Relaxed surfaces of Al7As4PS3 (Pmc21)

Miller indices refer to the conventional cell with roughly a = 15.4 Å, b = 6.8 Å, c = 6.4 Å. A slab's termination, or an adsorbate's site, needn't be the most stable one. Unless it was free, the lattice is the bulk crystal's, which may come from another functional.

A (100) slab (14 Al, 8 As, 2 P and 6 S atoms), relaxed in r2SCAN+rVV10 with the first 14 atoms held:
30
Lattice="6.4018 0 0 0 6.7905 0 0 0 27.5321" pbc="T T F"
S 4.019 2.318 10.686
S 0.818 4.473 10.686
As 0.828 1.133 12.532
Al 3.273 1.188 12.535
Al 0.072 5.603 12.535
As 4.029 5.658 12.532
Al 0.075 2.214 14.6
As 4.038 2.259 14.583
As 0.837 4.531 14.583
Al 3.276 4.577 14.6
P 0.834 1.114 16.552
Al 3.198 1.09 16.552
P 4.035 5.677 16.552
Al 6.398 5.7 16.552
S 3.605 2.187 6.445
S 0.404 4.603 6.445
Al 2.027 3.425 7.348
Al 5.228 3.365 7.348
S 0.417 1.902 8.467
S 3.618 4.888 8.467
Al 6.348 2.36 10.556
Al 3.147 4.431 10.556
As 4.044 2.259 18.53
As 0.843 4.532 18.53
Al 0.098 2.192 18.561
Al 3.299 4.598 18.561
Al 2.989 0.774 20.122
Al 6.19 6.017 20.122
As 0.757 1.311 20.754
As 3.958 5.479 20.754

A (010) slab (28 Al, 16 As, 4 P and 12 S atoms), relaxed in r2SCAN+rVV10:
60
Lattice="6.4018 0 0 0 15.4584 0 0 0 25.3202" pbc="T T F"
As 0.747 3.733 6.736
P 0.759 7.729 6.735
As 0.747 11.726 6.736
S 0.646 0 7.192
Al 2.884 7.729 7.445
Al 2.933 3.745 7.574
Al 2.933 11.713 7.574
Al 0.212 5.791 7.96
Al 0.212 9.668 7.96
As 4.125 5.769 8.099
As 4.125 9.689 8.099
Al 0.028 1.876 8.159
S 4.032 1.894 8.233
Al 0.028 13.582 8.159
S 4.032 13.564 8.233
S 0.851 1.868 10.344
S 0.851 13.59 10.344
Al 3.173 1.754 10.383
As 0.878 5.773 10.35
As 0.878 9.686 10.35
Al 3.173 13.705 10.383
Al 3.32 5.781 10.461
Al 3.32 9.677 10.461
S 3.951 0 11.425
Al 0.131 3.736 11.453
As 4.082 3.718 11.541
Al 0.131 11.722 11.453
As 4.082 11.741 11.541
Al 0.065 7.729 11.552
P 4.096 7.729 11.552
As 0.881 3.718 13.779
P 0.895 7.729 13.768
Al 3.265 7.729 13.768
As 0.881 11.741 13.779
S 0.75 0 13.895
Al 3.332 3.736 13.867
Al 3.332 11.722 13.867
Al 6.374 1.754 14.937
Al 0.119 5.781 14.86
Al 0.119 9.677 14.86
Al 6.374 13.705 14.937
S 4.052 1.868 14.977
As 4.079 5.773 14.97
As 4.079 9.686 14.97
S 4.052 13.59 14.977
S 0.831 1.894 17.088
S 0.831 13.564 17.088
Al 3.229 1.876 17.161
As 0.924 5.769 17.221
As 0.924 9.689 17.221
Al 3.229 13.582 17.161
Al 3.413 5.791 17.36
Al 3.413 9.668 17.36
Al 6.133 3.745 17.746
Al 6.133 11.713 17.746
Al 6.085 7.729 17.875
S 3.847 0 18.128
As 3.948 3.733 18.584
P 3.96 7.729 18.585
As 3.948 11.726 18.584

A (110) slab (28 Al, 16 As, 4 P and 12 S atoms), relaxed in r2SCAN+rVV10 with the first 22 atoms held:
60
Lattice="6.4018 0 0 0 16.8841 0 0 0 25.8577" pbc="T T F"
P 0.834 7.524 10.84
Al 3.198 7.515 10.819
Al 0.075 9.754 11.062
As 4.038 9.788 11.097
Al 3.144 14.325 11.501
S 0.818 14.246 11.556
S 3.919 16.359 11.733
As 0.828 3.851 12.474
Al 3.273 3.876 12.523
Al 0.075 6.18 12.632
As 4.038 6.183 12.681
As 0.837 10.701 13.177
Al 3.276 10.704 13.226
Al 0.072 13.008 13.334
As 4.029 13.033 13.383
S 0.718 0.525 14.125
S 4.019 2.638 14.302
Al 6.345 2.559 14.357
As 0.837 7.096 14.761
Al 3.276 7.13 14.795
P 4.035 9.36 15.018
Al 6.398 9.369 15.039
As 0.773 7.817 6.717
As 3.969 10.414 6.983
Al 2.985 8.278 7.461
Al 6.208 9.823 7.539
S 4.003 0.187 8.026
S 0.645 14.792 8.034
As 0.727 4.278 8.249
Al 0.092 6.585 8.747
P 4.064 6.631 8.764
Al 5.954 16.513 8.763
Al 2.934 4.59 8.994
As 0.861 11.194 9.234
Al 3.328 11.172 9.212
S 4.011 13.341 9.593
Al 6.33 13.415 9.59
Al 3.161 0.677 10.023
S 0.831 0.895 10.107
Al 0.097 3.076 10.255
As 4.035 2.965 10.407
As 0.834 13.919 15.451
Al 3.298 13.808 15.603
S 4.032 15.989 15.75
Al 6.362 16.207 15.834
S 0.81 3.543 16.265
Al 3.129 3.469 16.267
Al 0.127 5.712 16.646
As 4.061 5.69 16.624
Al 6.135 12.294 16.864
Al 2.753 0.371 17.094
P 0.863 10.253 17.094
Al 3.293 10.3 17.111
As 3.928 12.606 17.608
S 3.846 2.092 17.824
S 0.803 16.697 17.832
Al 3.007 7.061 18.319
Al 6.186 8.606 18.396
As 0.768 6.47 18.875
As 3.974 9.067 19.14

A (310) slab (42 Al, 24 As, 6 P and 18 S atoms), relaxed in r2SCAN+rVV10:
90
Lattice="6.4018 0 0 0 25.5726 0 0 0 26.3999" pbc="T T F"
S 4.014 23.498 6.44
As 3.919 1.56 7.256
As 3.92 5.387 7.646
S 0.501 21.514 7.887
Al 5.587 23.29 7.939
Al 3.144 24.91 7.881
Al 6.118 1.34 8.007
S 0.821 24.996 7.984
P 3.996 9.216 8.232
Al 6.113 5.258 8.42
As 3.979 13.063 8.599
Al 3.396 3.31 8.826
As 0.901 3.232 8.924
Al 6.11 9.156 8.983
As 3.977 16.96 9.002
Al 3.428 7.168 9.225
As 0.935 7.121 9.359
Al 6.158 12.922 9.428
Al 3.351 10.952 9.657
P 0.932 10.945 9.844
Al 6.185 16.893 9.767
S 4.253 24.165 9.819
S 4.085 20.685 9.933
Al 0.007 20.891 9.895
As 0.959 14.85 10.247
Al 3.45 14.863 10.163
Al 3.39 18.625 10.656
As 0.932 18.78 10.711
Al 3.259 22.515 10.994
S 4.071 3.029 11.058
Al 6.39 2.974 11.203
S 0.951 22.57 11.221
As 4.096 6.759 11.596
Al 0.14 6.716 11.669
S 0.752 1.038 11.895
As 4.118 10.68 12
Al 0.161 10.64 12.101
Al 3.224 4.643 12.45
S 0.885 4.7 12.452
P 4.122 14.605 12.465
Al 0.089 14.646 12.565
Al 3.392 8.595 13.016
Al 0.175 18.435 13.037
As 4.133 18.446 12.976
As 0.936 8.527 13.111
As 4.137 22.455 13.289
As 0.932 12.536 13.424
Al 3.376 12.547 13.363
Al 0.191 22.387 13.383
Al 3.29 16.336 13.835
S 4.086 0.709 13.948
Al 0.023 0.767 13.95
P 0.921 16.377 13.935
Al 3.362 20.342 14.299
As 0.917 20.302 14.4
S 3.953 4.371 14.505
Al 3.341 24.266 14.731
As 0.895 24.223 14.803
Al 3.189 2.435 15.197
S 4.152 8.412 15.179
S 0.87 2.381 15.342
Al 0.058 8.467 15.406
As 4.133 12.202 15.689
Al 0.189 12.357 15.744
Al 0.25 16.119 16.237
As 4.159 16.132 16.153
Al 3.208 10.091 16.505
S 0.884 10.297 16.467
S 1.052 6.817 16.581
Al 2.984 14.089 16.633
P 4.133 20.037 16.556
Al 0.15 20.03 16.743
Al 2.957 18.06 16.971
As 4.136 23.861 17.04
Al 0.227 23.814 17.175
As 0.776 14.022 17.398
Al 2.909 21.826 17.417
As 4.102 2.178 17.476
Al 0.195 2.099 17.574
As 0.778 17.919 17.801
Al 2.913 0.151 17.98
P 0.795 21.766 18.168
Al 2.917 4.069 18.393
S 4.022 5.986 18.416
Al 6.345 6.072 18.519
Al 2.386 7.692 18.461
S 3.702 9.468 18.513
As 0.719 0.022 18.754
As 0.718 3.849 19.143
S 0.813 7.484 19.96
